Relaxed structures from a DFT study of an adlayer of CHC on Si-terminated HfSi(210) (axes b < c < a)

They can include metastable forms and reference structures, such as a clean host or a free molecule. Learned potentials proposed many of the starting structures, and made any amorphous part.

A slab (C16H8Hf24Si24), relaxed in rev-vdW-DF2 with the first 20 atoms held:
72
Lattice="11.48 0 0 -4.7718 9.3161 0 0 0 22.5" pbc="T T F"
Si 0.788 1.233 6
Si 4.815 4.577 6
Si -1.598 5.891 6
Si 2.429 9.235 6
Hf 9.566 1.217 6.156
Hf 3.223 2.393 6.156
Hf 7.18 5.875 6.156
Hf 0.837 7.051 6.156
Hf 6.514 2.595 6.669
Hf 0.172 3.771 6.669
Hf 4.129 7.253 6.669
Hf -2.214 8.428 6.669
Si 4.923 0.411 6.825
Si 8.95 3.754 6.825
Si 2.537 5.069 6.825
Si 6.564 8.412 6.825
Si 2.329 3.303 8.543
Si 7.395 4.618 8.543
Si -0.057 7.961 8.543
Si 5.009 9.276 8.543
Hf 0.743 1.114 8.686
Hf 4.69 4.622 8.683
Hf -1.643 5.772 8.685
Hf 2.304 9.28 8.683
Hf 3.986 1.344 9.341
Si 6.444 2.489 9.329
Hf 9.156 2.45 9.339
Si 0.043 3.784 9.332
Hf 1.6 6.002 9.341
Si 4.058 7.147 9.329
Hf 6.77 7.108 9.339
Si -2.343 8.442 9.332
Si -0.152 1.999 11.045
Si 4.883 3.376 11.046
Si -2.538 6.657 11.045
Si 2.497 8.034 11.045
Hf 2.116 3.347 11.27
Hf 7.303 4.434 11.263
Hf -0.27 8.004 11.27
Hf 4.917 9.092 11.262
Hf 6.588 1.212 11.685
Hf -0.911 4.647 11.687
Hf 4.202 5.87 11.686
Hf -3.297 9.305 11.687
Si 3.868 1.368 12.217
Si 9.105 2.345 12.214
Si 1.482 6.026 12.217
Si 6.72 7.003 12.215
C -0.209 0.707 12.713
C 3.799 4.088 12.716
C -2.595 5.365 12.713
C 1.413 8.745 12.716
C 7.564 2.657 13.124
C 0.822 4.595 13.124
C 5.178 7.315 13.124
C -1.564 9.253 13.124
C 0.777 3.288 13.167
C 6.464 3.359 13.163
C -1.61 7.945 13.166
C 4.078 8.018 13.163
C 10.109 1.152 13.282
C 3.482 2.882 13.281
C 7.723 5.81 13.283
C 1.095 7.54 13.281
H 0.403 2.564 13.886
H 5.659 3.497 13.879
H -1.984 7.221 13.885
H 3.273 8.158 13.879
H 9.785 0.909 14.305
H 3.1 2.759 14.305
H 7.399 5.566 14.305
H 0.712 7.417 14.304

A slab (C16H8Hf24Si24), relaxed in rev-vdW-DF2 with the first 20 atoms held:
72
Lattice="11.48 0 0 -4.7718 9.3161 0 0 0 22.5" pbc="T T F"
Si 0.788 1.233 6
Si 4.815 4.577 6
Si -1.598 5.891 6
Si 2.429 9.235 6
Hf 9.566 1.217 6.156
Hf 3.223 2.393 6.156
Hf 7.18 5.875 6.156
Hf 0.837 7.051 6.156
Hf 6.514 2.595 6.669
Hf 0.172 3.771 6.669
Hf 4.129 7.253 6.669
Hf -2.214 8.428 6.669
Si 4.923 0.411 6.825
Si 8.95 3.754 6.825
Si 2.537 5.069 6.825
Si 6.564 8.412 6.825
Si 2.329 3.303 8.543
Si 7.395 4.618 8.543
Si -0.057 7.961 8.543
Si 5.009 9.276 8.543
Hf 0.74 1.117 8.703
Hf 4.694 4.628 8.671
Hf -1.646 5.775 8.703
Hf 2.308 9.286 8.67
Si 6.461 2.482 9.294
Hf 9.166 2.462 9.282
Si 4.075 7.14 9.294
Hf 6.78 7.121 9.282
Hf 3.994 1.345 9.353
Si 0.053 3.814 9.359
Hf 1.608 6.003 9.354
Si -2.333 8.472 9.358
Si -0.157 2.045 11.049
Si 4.945 3.368 10.988
Si -2.544 6.703 11.048
Si 2.558 8.027 10.988
Hf 2.174 3.371 11.34
Hf 7.349 4.41 11.287
Hf -0.212 8.029 11.341
Hf 4.962 9.068 11.286
Hf 6.644 1.188 11.66
Hf 4.257 5.846 11.66
Hf 1.465 0.061 11.755
Hf -0.921 4.72 11.756
Si 9.114 2.436 12.057
Si 6.727 7.094 12.057
Si 3.915 1.355 12.201
Si 1.53 6.015 12.203
C -0.27 0.831 12.727
C 4.015 4.047 12.718
C -2.655 5.492 12.728
C 1.63 8.706 12.719
C 7.145 3.02 13.062
C 4.758 7.679 13.062
C 10.002 1.269 13.25
C 0.867 4.605 13.163
C -1.519 9.261 13.162
C 3.674 2.859 13.3
C 0.888 3.3 13.261
C 7.617 5.929 13.25
C 1.29 7.519 13.302
C -1.49 7.957 13.266
C 6.852 2.111 13.897
C 4.465 6.769 13.896
H 0.493 2.594 13.988
H -1.884 7.251 13.993
H 9.612 0.986 14.237
H 7.227 5.646 14.238
H 3.31 2.753 14.332
H 0.926 7.411 14.334
H 6.652 1.619 14.834
H 4.264 6.276 14.832

A slab (C16H8Hf24Si24), relaxed in rev-vdW-DF2 with the first 20 atoms held:
72
Lattice="11.48 0 0 -4.7718 9.3161 0 0 0 22.5" pbc="T T F"
Si 0.788 1.233 6
Si 4.815 4.577 6
Si -1.598 5.891 6
Si 2.429 9.235 6
Hf 9.566 1.217 6.156
Hf 3.223 2.393 6.156
Hf 7.18 5.875 6.156
Hf 0.837 7.051 6.156
Hf 6.514 2.595 6.669
Hf 0.172 3.771 6.669
Hf 4.129 7.253 6.669
Hf -2.214 8.428 6.669
Si 4.923 0.411 6.825
Si 8.95 3.754 6.825
Si 2.537 5.069 6.825
Si 6.564 8.412 6.825
Si 2.329 3.303 8.543
Si 7.395 4.618 8.543
Si -0.057 7.961 8.543
Si 5.009 9.276 8.543
Hf 0.741 1.117 8.683
Hf 4.688 4.62 8.696
Hf -1.637 5.773 8.679
Hf 2.306 9.281 8.691
Hf 3.994 1.35 9.279
Si 6.469 2.49 9.337
Hf 9.168 2.451 9.344
Si 0.045 3.791 9.335
Hf 1.608 5.998 9.35
Hf 6.767 7.112 9.343
Si -2.34 8.452 9.298
Si 4.061 7.141 9.352
Si -0.141 2.014 11.043
Si 4.915 3.357 11.045
Si -2.51 6.692 10.998
Si 2.495 8.033 11.054
Hf 2.127 3.335 11.261
Hf 7.361 4.456 11.322
Hf -0.271 8.067 11.283
Hf 4.92 9.094 11.27
Hf 1.471 0.004 11.667
Hf 6.644 1.224 11.715
Hf -0.892 4.673 11.685
Hf 4.186 5.813 11.726
Si 3.94 1.325 12.045
Si 9.145 2.372 12.234
Si 1.483 6.045 12.245
Si 6.708 7.01 12.181
C -0.201 0.689 12.729
C 3.822 3.973 12.727
C -2.499 5.553 12.717
C 1.452 8.748 12.73
C 0.731 3.302 13.146
C 0.87 4.598 13.143
C 5.188 7.311 13.118
C -1.525 8.697 13.067
C 3.506 2.73 13.242
C 7.599 2.684 13.164
C 6.55 3.461 13.245
C 4.069 7.981 13.163
C 10.12 1.141 13.293
C 7.808 5.967 13.289
C 1.092 7.553 13.301
H 0.357 2.563 13.849
H 3.27 8.109 13.886
C -2.415 8.98 13.921
H 5.744 3.584 13.964
H 3.093 2.554 14.245
H 9.774 0.879 14.303
H 7.517 5.756 14.329
H 0.659 7.457 14.307
H -2.945 9.055 14.856

A slab (C18H9Hf24Si24), relaxed in rev-vdW-DF2 with the first 20 atoms held:
75
Lattice="11.48 0 0 -4.7718 9.3161 0 0 0 22.5" pbc="T T F"
Si 0.788 1.233 6
Si 4.815 4.577 6
Si -1.598 5.891 6
Si 2.429 9.235 6
Hf 9.566 1.217 6.156
Hf 3.223 2.393 6.156
Hf 7.18 5.875 6.156
Hf 0.837 7.051 6.156
Hf 6.514 2.595 6.669
Hf 0.172 3.771 6.669
Hf 4.129 7.253 6.669
Hf -2.214 8.428 6.669
Si 4.923 0.411 6.825
Si 8.95 3.754 6.825
Si 2.537 5.069 6.825
Si 6.564 8.412 6.825
Si 2.329 3.303 8.543
Si 7.395 4.618 8.543
Si -0.057 7.961 8.543
Si 5.009 9.276 8.543
Hf 0.739 1.104 8.711
Hf 4.699 4.622 8.665
Hf -1.651 5.787 8.716
Hf 2.307 9.282 8.674
Si 6.464 2.484 9.291
Hf 9.155 2.476 9.256
Si 0.05 3.825 9.347
Hf 1.612 5.99 9.347
Si 4.085 7.127 9.284
Hf 6.784 7.132 9.317
Hf 4.003 1.338 9.355
Si -2.333 8.49 9.425
Si -0.177 2.052 11.008
Si 4.951 3.355 10.972
Si 2.58 7.99 10.972
Si -2.534 6.733 11.09
Hf 7.329 4.455 11.257
Hf -0.145 7.992 11.313
Hf 4.961 9.086 11.264
Hf 2.184 3.333 11.387
Hf 6.671 1.157 11.644
Hf -0.906 4.734 11.746
Hf 4.264 5.824 11.651
Si 9.044 2.506 12.039
Hf 1.429 0.059 12.099
Si 6.719 7.097 12.132
Si 3.961 1.332 12.181
Si 1.553 5.936 12.19
C -0.434 0.994 12.631
C 4.065 4.015 12.707
C -2.644 5.492 12.74
C 1.701 8.638 12.684
C 7.132 3.051 13.006
C 4.821 7.669 13.023
C 9.87 1.36 13.242
C 0.854 4.503 13.16
C -1.302 9.199 13.154
C 3.751 2.824 13.306
C 7.628 5.896 13.27
C 1.368 7.454 13.287
C -1.337 7.915 13.316
C 1.036 3.231 13.408
C 6.8 2.136 13.826
C 4.519 6.767 13.866
H -1.755 7.225 14.041
H 9.529 1.021 14.229
H 0.702 2.549 14.191
C -3.863 9.003 14.234
H 3.423 2.714 14.35
H 7.251 5.606 14.26
H 1.005 7.362 14.321
H 6.578 1.688 14.782
H 4.376 6.294 14.824
C -4.152 8.94 15.429
H -4.382 8.867 16.474

A slab (C18H9Hf24Si24), relaxed in rev-vdW-DF2 with the first 20 atoms held:
75
Lattice="11.48 0 0 -4.7718 9.3161 0 0 0 22.5" pbc="T T F"
Si 0.788 1.233 6
Si 4.815 4.577 6
Si -1.598 5.891 6
Si 2.429 9.235 6
Hf 9.566 1.217 6.156
Hf 3.223 2.393 6.156
Hf 7.18 5.875 6.156
Hf 0.837 7.051 6.156
Hf 6.514 2.595 6.669
Hf 0.172 3.771 6.669
Hf 4.129 7.253 6.669
Hf -2.214 8.428 6.669
Si 4.923 0.411 6.825
Si 8.95 3.754 6.825
Si 2.537 5.069 6.825
Si 6.564 8.412 6.825
Si 2.329 3.303 8.543
Si 7.395 4.618 8.543
Si -0.057 7.961 8.543
Si 5.009 9.276 8.543
Hf 0.731 1.114 8.742
Hf 4.691 4.617 8.68
Hf -1.628 5.76 8.701
Hf 2.314 9.285 8.683
Hf 9.15 2.492 9.242
Si 6.47 2.473 9.31
Si 4.095 7.144 9.303
Hf 6.79 7.128 9.3
Hf 4.002 1.329 9.359
Si 0.043 3.767 9.396
Hf 1.613 5.97 9.354
Si -2.322 8.459 9.354
Si 4.943 3.356 10.993
Si -2.553 6.711 11.035
Si 2.579 7.978 10.964
Si -0.192 1.989 11.202
Hf 2.211 3.29 11.236
Hf 4.97 9.105 11.235
Hf 7.339 4.42 11.267
Hf -0.17 7.948 11.331
Hf 6.668 1.14 11.664
Hf 4.265 5.832 11.697
Hf 1.571 0.003 11.806
Hf -0.968 4.686 11.756
Si 6.667 7.144 12.116
Si 3.972 1.299 12.203
Si 9.09 2.315 12.203
Si 1.518 5.864 12.203
C 3.961 3.977 12.687
C -2.701 5.52 12.677
C 1.711 8.594 12.673
C 0.607 3.046 12.897
C 6.842 3.109 12.993
C 0.888 4.364 12.987
C 4.847 7.796 13.014
C -1.352 9.152 13.143
C 7.608 5.981 13.25
C 3.607 2.799 13.273
C 1.384 7.405 13.277
C -1.322 7.888 13.394
H 0.309 2.362 13.696
C 0.697 0.048 13.843
C 6.48 2.189 13.792
C 4.513 6.808 13.785
C 9.443 2.635 13.985
H -1.696 7.19 14.136
H 3.131 2.701 14.259
H 7.257 5.691 14.251
H 1.056 7.319 14.323
H 6.239 1.739 14.741
H 4.349 6.511 14.815
C 0.336 0.097 15.018
C 9.652 2.872 15.164
H -0.029 0.139 16.026
H 9.842 3.08 16.197

A slab (C20H10Hf24Si24), relaxed in rev-vdW-DF2 with the first 20 atoms held:
78
Lattice="11.48 0 0 -4.7718 9.3161 0 0 0 22.5" pbc="T T F"
Si 0.788 1.233 6
Si 4.815 4.577 6
Si -1.598 5.891 6
Si 2.429 9.235 6
Hf 9.566 1.217 6.156
Hf 3.223 2.393 6.156
Hf 7.18 5.875 6.156
Hf 0.837 7.051 6.156
Hf 6.514 2.595 6.669
Hf 0.172 3.771 6.669
Hf 4.129 7.253 6.669
Hf -2.214 8.428 6.669
Si 4.923 0.411 6.825
Si 8.95 3.754 6.825
Si 2.537 5.069 6.825
Si 6.564 8.412 6.825
Si 2.329 3.303 8.543
Si 7.395 4.618 8.543
Si -0.057 7.961 8.543
Si 5.009 9.276 8.543
Hf -1.64 5.774 8.672
Hf 2.301 9.277 8.68
Hf 0.726 1.146 8.771
Hf 4.694 4.573 8.795
Hf 4.004 1.356 9.188
Hf 6.806 7.137 9.16
Hf 9.177 2.461 9.29
Si 0.05 3.807 9.364
Hf 1.645 5.987 9.41
Si 4.121 7.136 9.379
Si -2.327 8.479 9.351
Si 6.454 2.45 9.484
Si -2.632 6.66 10.931
Si 2.545 7.999 10.966
Si -0.125 2.079 11.2
Hf 7.453 4.412 11.228
Hf 5.245 9.154 11.167
Hf 2.277 3.351 11.276
Hf -0.185 7.986 11.257
Si 4.971 3.488 11.352
Hf -0.929 4.855 11.73
Hf 1.792 0.068 11.848
Si 4.143 1.303 11.931
Si 6.71 7.13 11.889
Hf 6.697 0.972 12.08
Hf 4.23 6.126 12.062
Si 1.538 5.817 12.178
Si 9.098 2.006 12.373
C 3.616 8.372 12.465
C 0.294 3.12 12.589
C -1.667 6.808 12.63
C 6.362 5.651 12.76
C 8.723 3.947 12.908
C 5.702 4.454 12.911
C 1.245 8.487 12.973
C 6.543 8.82 12.982
C 2.623 1.656 13.078
C 0.942 4.222 13.113
C 8.715 0.236 13.154
C -1.723 8.055 13.193
C 3.197 2.761 13.437
C 1.075 7.223 13.355
C 9.533 3.267 13.714
H 5.678 3.878 13.845
C -4.106 8.897 13.943
H 9.067 0.212 14.193
C 6.377 1.72 14.156
H 3.656 3.343 14.234
H 1.21 4.294 14.183
C 3.594 5.9 14.171
H -1.262 8.303 14.158
H 0.593 6.912 14.291
H -1.466 3.353 14.684
H -3.769 8.839 14.966
C 6.252 2.001 15.348
C 3.364 5.765 15.373
H 6.143 2.243 16.387
H 3.181 5.691 16.427

A slab (C20H10Hf24Si24), relaxed in rev-vdW-DF2 with the first 20 atoms held:
78
Lattice="11.48 0 0 -4.7718 9.3161 0 0 0 22.5" pbc="T T F"
Si 0.788 1.233 6
Si 4.815 4.577 6
Si -1.598 5.891 6
Si 2.429 9.235 6
Hf 9.566 1.217 6.156
Hf 3.223 2.393 6.156
Hf 7.18 5.875 6.156
Hf 0.837 7.051 6.156
Hf 6.514 2.595 6.669
Hf 0.172 3.771 6.669
Hf 4.129 7.253 6.669
Hf -2.214 8.428 6.669
Si 4.923 0.411 6.825
Si 8.95 3.754 6.825
Si 2.537 5.069 6.825
Si 6.564 8.412 6.825
Si 2.329 3.303 8.543
Si 7.395 4.618 8.543
Si -0.057 7.961 8.543
Si 5.009 9.276 8.543
Hf -1.596 5.747 8.639
Hf 2.294 9.303 8.664
Hf 0.732 1.13 8.765
Hf 4.672 4.608 8.795
Hf 4.003 1.341 9.224
Hf 6.769 7.133 9.22
Hf 9.177 2.461 9.293
Si 0.07 3.769 9.327
Si 6.423 2.495 9.38
Hf 1.619 5.986 9.387
Si 4.079 7.166 9.404
Si -2.337 8.472 9.358
Si -2.604 6.608 10.804
Si 2.464 8.047 10.999
Si -0.169 2.07 11.167
Hf 7.407 4.406 11.2
Hf 5.248 9.131 11.244
Hf 2.276 3.309 11.289
Si 4.919 3.509 11.32
Hf -0.254 7.942 11.292
Hf -0.851 4.773 11.651
Hf 6.749 1.169 11.798
Hf 1.738 0.088 11.889
Si 4.167 1.206 11.971
Hf 4.27 6.134 11.995
Si 6.886 7.165 12.092
Si 9.027 2.341 12.183
Si 1.525 5.835 12.203
C 3.413 8.714 12.396
C 0.325 3.051 12.576
C -2.481 7.277 12.553
C 8.857 4.037 12.834
C 6.38 5.644 12.787
C 5.676 4.475 12.891
C 8.636 0.578 13.035
C 2.654 1.617 13.088
C 0.889 4.181 13.113
C 6.433 9.019 13.144
C 0.94 7.164 13.306
C 3.278 2.745 13.356
C -2.05 6.376 13.622
H 5.634 3.869 13.802
C -2.125 4.971 13.783
C 0.426 8.206 13.755
C 6.271 1.646 13.933
H 8.871 0.603 14.106
C 3.588 6.032 14.096
C -4.264 9.286 14.094
H 3.779 3.24 14.186
H 1.176 4.282 14.172
H 0.225 9.011 14.443
H -1.592 6.875 14.482
H -1.665 4.608 14.714
H 0.934 0.126 15.069
C 6.152 1.836 15.144
C 3.364 5.921 15.301
H 6.074 2.016 16.199
H 3.169 5.868 16.354

A slab (C20H10Hf24Si24), relaxed in rev-vdW-DF2 with the first 20 atoms held:
78
Lattice="11.48 0 0 -4.7718 9.3161 0 0 0 22.5" pbc="T T F"
Si 0.788 1.233 6
Si 4.815 4.577 6
Si -1.598 5.891 6
Si 2.429 9.235 6
Hf 9.566 1.217 6.156
Hf 3.223 2.393 6.156
Hf 7.18 5.875 6.156
Hf 0.837 7.051 6.156
Hf 6.514 2.595 6.669
Hf 0.172 3.771 6.669
Hf 4.129 7.253 6.669
Hf -2.214 8.428 6.669
Si 4.923 0.411 6.825
Si 8.95 3.754 6.825
Si 2.537 5.069 6.825
Si 6.564 8.412 6.825
Si 2.329 3.303 8.543
Si 7.395 4.618 8.543
Si -0.057 7.961 8.543
Si 5.009 9.276 8.543
Hf -1.64 5.775 8.672
Hf 2.301 9.277 8.68
Hf 0.725 1.146 8.771
Hf 4.693 4.572 8.794
Hf 4.003 1.355 9.188
Hf 6.804 7.136 9.16
Hf 9.175 2.46 9.291
Si 0.049 3.806 9.363
Hf 1.644 5.986 9.408
Si 4.12 7.136 9.379
Si -2.329 8.479 9.352
Si 6.452 2.45 9.483
Si -2.634 6.659 10.93
Si 2.543 7.997 10.965
Si -0.127 2.079 11.199
Hf 7.453 4.409 11.228
Hf 5.243 9.154 11.166
Hf 2.274 3.35 11.278
Hf -0.188 7.984 11.256
Si 4.97 3.485 11.352
Hf -0.931 4.856 11.728
Hf 1.79 0.067 11.85
Si 4.14 1.299 11.931
Si 6.709 7.129 11.888
Hf 6.693 0.97 12.078
Hf 4.229 6.125 12.062
Si 1.537 5.816 12.177
Si 9.09 2.009 12.364
C 3.613 8.372 12.464
C 0.29 3.12 12.588
C -1.668 6.806 12.63
C 6.361 5.649 12.758
C 8.724 3.949 12.91
C 5.702 4.452 12.911
C 1.241 8.485 12.972
C 6.539 8.821 12.983
C 2.622 1.656 13.08
C 0.938 4.22 13.112
C 8.711 0.238 13.151
C -1.726 8.054 13.192
C 3.184 2.766 13.442
C 1.071 7.22 13.353
C 9.532 3.264 13.712
H 5.677 3.877 13.845
C -4.117 8.901 13.948
H 9.062 0.218 14.19
C 6.376 1.718 14.153
H 3.64 3.354 14.236
H 1.201 4.295 14.183
C 3.594 5.899 14.172
H -1.262 8.301 14.155
H 0.583 6.909 14.285
H -1.467 3.342 14.684
H -3.776 8.851 14.97
C 6.252 2.002 15.345
C 3.369 5.764 15.375
H 6.144 2.253 16.382
H 3.188 5.686 16.43

A slab (C20H10Hf24Si24), relaxed in rev-vdW-DF2 with the first 20 atoms held:
78
Lattice="11.48 0 0 -4.7718 9.3161 0 0 0 22.5" pbc="T T F"
Si 0.788 1.233 6
Si 4.815 4.577 6
Si -1.598 5.891 6
Si 2.429 9.235 6
Hf 9.566 1.217 6.156
Hf 3.223 2.393 6.156
Hf 7.18 5.875 6.156
Hf 0.837 7.051 6.156
Hf 6.514 2.595 6.669
Hf 0.172 3.771 6.669
Hf 4.129 7.253 6.669
Hf -2.214 8.428 6.669
Si 4.923 0.411 6.825
Si 8.95 3.754 6.825
Si 2.537 5.069 6.825
Si 6.564 8.412 6.825
Si 2.329 3.303 8.543
Si 7.395 4.618 8.543
Si -0.057 7.961 8.543
Si 5.009 9.276 8.543
Hf -1.644 5.77 8.678
Hf 2.288 9.309 8.667
Hf 0.724 1.143 8.761
Hf 4.687 4.6 8.795
Hf 4.006 1.341 9.204
Hf 6.784 7.142 9.195
Hf 9.163 2.464 9.296
Si 4.081 7.166 9.324
Si -2.336 8.464 9.322
Si 0.037 3.807 9.358
Hf 1.651 5.964 9.415
Si 6.445 2.478 9.489
Si -2.639 6.699 10.923
Si 2.464 8.011 10.934
Si -0.169 2.08 11.155
Hf 5.203 9.163 11.164
Hf 2.263 3.293 11.28
Si 4.943 3.477 11.308
Hf 7.427 4.457 11.263
Hf -0.186 7.919 11.289
Hf 1.743 0.036 11.819
Hf -0.884 4.844 11.773
Hf 4.278 6.097 11.808
Si 4.129 1.264 11.932
Si 6.703 7.176 11.947
Hf 6.701 1.018 12.049
Si 1.559 5.757 12.206
Si 9.035 2.083 12.335
C 3.481 8.486 12.352
C 0.266 3.062 12.584
C -2.075 7.602 12.673
C 6.299 5.702 12.803
C 8.75 4.056 12.913
C 5.604 4.512 12.871
C 6.461 8.905 13.031
C 8.648 0.269 13.111
C 2.599 1.559 13.055
C 0.977 4.118 13.115
C -1.283 6.605 13.165
C 0.681 8.536 13.225
C 3.24 2.672 13.35
C 2.659 6.183 13.644
C 9.543 3.306 13.681
H 5.548 3.91 13.784
C -4.246 9.117 14.007
C 6.573 1.992 14.087
H 8.987 0.221 14.152
H 3.766 3.11 14.198
H 1.21 4.166 14.191
H -0.872 6.686 14.184
C 3.591 6.131 14.45
C 1.083 8.819 14.36
H -1.466 3.346 14.661
H -3.804 9.186 14.984
C 6.616 2.452 15.23
H 4.355 6.192 15.202
H 1.422 8.999 15.359
H 6.652 2.865 16.22
